Relaxed structures from a DFT study of interstitial F in amorphous In-Ga-Zn oxide (In:Ga:Zn = 2:2:1)

They can include metastable forms and reference structures, such as a clean host or a free molecule. Learned potentials proposed many of the starting structures, and made any amorphous part.

A periodic cell (FGa28In28O98Zn14, charge -1), relaxed in r2SCAN:
169
Lattice="12.9176 0 0 0 12.9176 0 0 0 12.9176" pbc="T T T"
O 7.616 7.839 0.021
O 4.925 0.814 0.147
Ga 8.564 11.56 0.238
O 0.854 11.445 0.267
Ga 1.406 6.822 0.425
In 1.128 0.587 0.486
Ga 9.173 3.462 0.452
O 3.909 3.778 0.61
O 0.927 2.644 0.719
In 4.391 5.855 0.688
In 9.114 6.533 0.72
O 1.93 8.559 0.797
Ga 11.825 11.097 0.905
In 12.214 3.994 1.033
O 11.899 0.087 1.138
O 10.701 2.391 1.074
O 12.572 6.319 1.105
O 9.954 10.709 1.104
O 7.663 12.909 1.094
Ga 3.73 9.36 1.323
O 7.684 2.787 1.502
O 10.165 4.826 1.451
O 4.875 7.823 1.519
O 4.746 11.133 1.463
Ga 6.679 7.986 1.619
O 2.396 5.8 1.733
Zn 4.126 0.167 1.804
In 2.369 3.59 1.98
O 7.527 6.409 2.243
O 2.286 0.483 2.282
O 10.173 7.661 2.284
Zn 9.36 9.391 2.362
Zn 1.152 9.258 2.489
O 7.405 9.392 2.526
O 12.419 10.253 2.481
In 6.91 4.289 2.742
O 0.464 4.27 2.796
O 5.034 5.109 2.779
Ga 11.784 6.935 2.75
In 7.479 1.055 2.897
In 11.352 1.222 2.948
O 2.922 9.834 2.916
In 6.112 10.996 3.012
O 5.47 0.376 3.163
O 9.432 0.615 3.442
Zn 10.085 4.56 3.361
O 0.339 7.745 3.653
O 3.191 2.651 3.794
Ga 1.993 1.221 3.945
In 1.649 6.079 3.869
O 10.966 3.006 3.955
O 9.885 10.44 3.956
O 11.509 5.7 4.132
Zn 8.146 6.809 4.092
O 3.358 7.236 4.145
Ga 11.785 10.692 4.123
O 0.235 1.79 4.211
O 6.814 2.623 4.223
O 8.371 4.795 4.2
Ga 4.823 6.178 4.266
O 7.435 11.917 4.337
Zn 5.014 1.724 4.453
Ga 12.626 3.721 4.492
Ga 9.255 12.119 4.53
O 11.844 12.494 4.494
O 6.284 7.208 4.675
O 5.41 10.04 4.732
In 3.518 9.246 4.827
O 1.375 4.419 5.153
O 9.407 7.402 5.336
O 1.851 0.412 5.624
O 11.733 9.672 5.64
O 1.679 9.844 5.568
Zn 3.165 3.602 5.74
Ga 12.881 0.476 5.821
In 8.179 3.424 5.777
O 4.441 5.189 5.832
In 9.5 9.361 5.78
F 4.364 12.257 5.761
Zn 10.607 5.915 5.945
In 0.26 8.224 6.033
In 6.282 11.379 6.128
O 4.42 2.049 6.235
O 1.65 6.717 6.294
Ga 6.228 8.007 6.32
O 9.547 11.734 6.287
O 11.923 4.171 6.365
O 9.511 2.026 6.539
O 7.459 9.374 6.621
O 6.907 0.407 6.7
O 4.451 8.442 6.837
O 9.286 4.827 7.017
In 3.285 0.478 7.199
O 12.244 1.527 7.232
O 6.576 3.573 7.181
O 11.813 6.94 7.22
Ga 1.361 10.658 7.203
O 0.004 11.918 7.195
Ga 10.939 2.922 7.326
In 0.731 4.994 7.3
Ga 5.546 5.083 7.322
O 6.805 6.476 7.324
Zn 11.141 11.14 7.402
Ga 5.973 1.849 7.478
O 2.425 3.725 7.554
In 8.883 0.333 7.66
In 3.217 6.96 7.707
O 10.101 9.528 7.836
O 0.843 9.069 7.989
O 2.788 11.441 8.006
O 5.758 10.953 8.128
Ga 8.289 5.74 8.274
Ga 10.71 7.85 8.361
O 4.788 1.019 8.659
O 4.61 5.771 8.734
In 8.027 9.414 8.708
O 9.018 7.332 8.8
O 10.68 12.49 8.845
O 1.928 1.076 8.919
O 7.611 1.504 8.933
In 4.12 10.12 8.934
O 8.143 11.537 8.897
In 12.615 0.395 9.033
O 1.682 6.218 8.975
Ga 2.017 2.953 9.143
O 10.475 3.111 9.134
O 0.312 3.741 9.204
In 6.317 12.634 9.327
O 7.746 4.684 9.715
In 0.695 7.874 9.707
O 3.747 8.249 9.718
Zn 8.619 2.875 9.851
O 11.609 8.214 9.917
Zn 5.375 7.01 10.108
O 6.583 8.639 10.079
Zn 9.532 11.661 10.201
O 0.821 11.916 10.232
Ga 11.88 3.276 10.344
Ga 2.513 12.743 10.287
O 4.021 11.665 10.465
O 2.87 3.621 10.61
Zn 2.251 5.423 10.74
O 9.123 9.648 10.771
O 12.149 1.489 10.866
O 1.593 9.28 10.927
O 6.681 12.699 11.294
Ga 6.854 4.675 11.379
Ga 10.684 8.887 11.386
O 6.041 3 11.525
O 0.675 6.515 11.532
Ga 3.135 8.482 11.537
Ga 7.503 9.056 11.623
Ga 0.623 10.666 11.565
O 5.616 5.961 11.742
O 2.485 0.892 11.788
O 8.957 2.278 11.847
O 11.584 4.223 11.885
O 9.68 12.351 11.913
In 3.998 2.441 11.955
Zn 11.787 6.14 11.971
O 3.073 6.705 12.1
O 11.839 10.127 12.109
O 10.356 7.31 12.179
In 5.221 11.58 12.323
In 10.751 1.09 12.364
O 4.207 9.62 12.415
In 6.999 1.428 12.531
O 8.206 4.872 12.621
O 7.119 10.507 12.656

A periodic cell (FGa28In28O98Zn14, charge -1), relaxed in HSE06:
169
Lattice="12.9176 0 0 0 12.9176 0 0 0 12.9176" pbc="T T T"
O 7.636 7.866 0.041
O 4.925 0.808 0.13
Ga 8.578 11.581 0.232
O 0.826 11.459 0.26
Ga 1.403 6.829 0.424
In 1.122 0.581 0.53
Ga 9.161 3.464 0.463
O 3.877 3.795 0.6
In 4.389 5.858 0.676
In 9.117 6.534 0.717
O 0.901 2.625 0.77
O 1.939 8.56 0.792
Ga 11.821 11.104 0.913
O 7.704 0.055 1.044
In 12.197 3.982 1.047
O 10.694 2.389 1.075
O 12.577 6.318 1.111
O 9.951 10.736 1.121
O 11.891 0.095 1.151
Ga 3.745 9.349 1.327
O 10.165 4.826 1.447
O 7.688 2.825 1.526
O 4.888 7.813 1.504
O 4.771 11.117 1.47
Ga 6.687 7.983 1.629
O 2.394 5.803 1.721
Zn 4.141 0.146 1.791
In 2.347 3.605 1.962
O 7.543 6.41 2.244
O 2.296 0.44 2.295
O 10.178 7.673 2.264
Zn 9.351 9.4 2.363
Zn 1.155 9.264 2.488
O 7.389 9.402 2.527
O 12.421 10.268 2.49
Ga 11.774 6.932 2.744
O 0.457 4.29 2.792
In 6.92 4.307 2.757
O 5.055 5.117 2.759
In 7.482 1.09 2.851
O 2.94 9.796 2.924
In 11.327 1.209 2.957
O 5.504 0.38 3.133
In 6.09 10.983 3.054
O 9.401 0.6 3.448
Zn 10.082 4.548 3.358
O 0.336 7.731 3.644
O 3.164 2.65 3.743
In 1.636 6.079 3.829
Ga 1.981 1.213 3.933
O 10.983 3 3.934
O 9.87 10.44 3.973
O 11.489 5.702 4.125
Zn 8.135 6.798 4.107
Ga 11.768 10.7 4.125
O 0.236 1.793 4.211
O 6.811 2.624 4.225
O 8.372 4.783 4.214
O 3.349 7.194 4.156
Ga 4.825 6.158 4.262
Zn 4.984 1.777 4.353
O 7.401 11.879 4.394
Ga 12.633 3.721 4.485
Ga 9.21 12.107 4.538
O 11.851 12.501 4.483
O 6.276 7.198 4.674
In 3.519 9.197 4.833
O 5.382 10.039 4.756
O 1.379 4.45 5.133
O 9.402 7.419 5.327
O 1.846 0.415 5.616
O 11.738 9.664 5.626
O 1.694 9.797 5.586
Zn 3.144 3.619 5.719
Ga 12.881 0.473 5.818
In 8.17 3.427 5.795
O 4.494 5.12 5.791
In 9.499 9.359 5.79
F 4.379 12.26 5.786
Zn 10.6 5.925 5.938
In 0.257 8.214 6.043
O 4.353 2.014 6.152
In 6.266 11.347 6.17
O 1.652 6.725 6.346
Ga 6.232 7.979 6.326
O 9.566 11.752 6.284
O 11.955 4.166 6.361
O 9.517 2.046 6.536
O 7.452 9.353 6.644
O 6.906 0.386 6.783
O 4.456 8.39 6.8
O 9.279 4.829 7.009
In 3.249 0.442 7.203
O 12.237 1.514 7.235
O 6.55 3.528 7.186
O 11.804 6.941 7.206
Ga 1.351 10.636 7.199
O 0.014 11.915 7.18
Ga 5.852 1.833 7.317
Ga 10.954 2.932 7.317
In 0.752 4.999 7.297
Ga 5.541 5.071 7.317
O 6.816 6.44 7.31
Zn 11.153 11.124 7.396
O 2.426 3.725 7.544
In 8.938 0.337 7.661
In 3.212 7.005 7.751
O 10.107 9.512 7.825
O 0.787 9.077 8.001
O 2.773 11.421 7.991
O 5.732 10.974 8.165
Ga 8.297 5.734 8.279
Ga 10.717 7.844 8.359
O 4.796 1.023 8.601
O 4.614 5.795 8.714
In 8.041 9.393 8.719
O 9.026 7.325 8.789
O 10.704 12.463 8.84
O 1.931 1.083 8.934
O 8.162 11.492 8.871
In 12.604 0.392 9.03
O 7.808 1.418 9.04
O 1.688 6.243 8.998
In 4.101 10.197 9.014
Ga 2.037 2.961 9.14
O 10.52 3.175 9.119
O 0.346 3.76 9.213
In 6.4 12.697 9.249
O 7.757 4.68 9.717
In 0.689 7.882 9.719
O 3.753 8.296 9.723
Zn 8.684 2.895 9.857
O 11.606 8.187 9.922
Zn 5.378 7.022 10.119
O 6.614 8.624 10.094
Zn 9.527 11.663 10.191
Ga 11.911 3.29 10.34
O 0.793 11.939 10.251
Ga 2.464 12.789 10.345
O 3.922 11.677 10.53
O 2.896 3.62 10.603
Zn 2.256 5.425 10.746
O 12.118 1.496 10.845
O 9.138 9.639 10.778
O 1.577 9.288 10.933
O 6.609 12.694 11.238
Ga 6.864 4.671 11.382
Ga 10.69 8.871 11.39
O 6.04 3.003 11.543
O 0.685 6.528 11.545
Ga 3.118 8.496 11.549
Ga 7.519 9.07 11.633
Ga 0.601 10.672 11.565
O 5.623 5.952 11.744
O 2.45 0.94 11.831
O 8.96 2.288 11.868
O 11.63 4.216 11.893
O 9.688 12.365 11.902
In 4.002 2.45 11.971
Zn 11.8 6.132 11.992
O 3.084 6.717 12.094
O 11.831 10.117 12.118
O 10.364 7.3 12.185
In 5.214 11.579 12.315
In 10.747 1.103 12.363
O 4.206 9.625 12.42
In 7.006 1.403 12.455
O 8.218 4.88 12.614
O 7.136 10.54 12.633
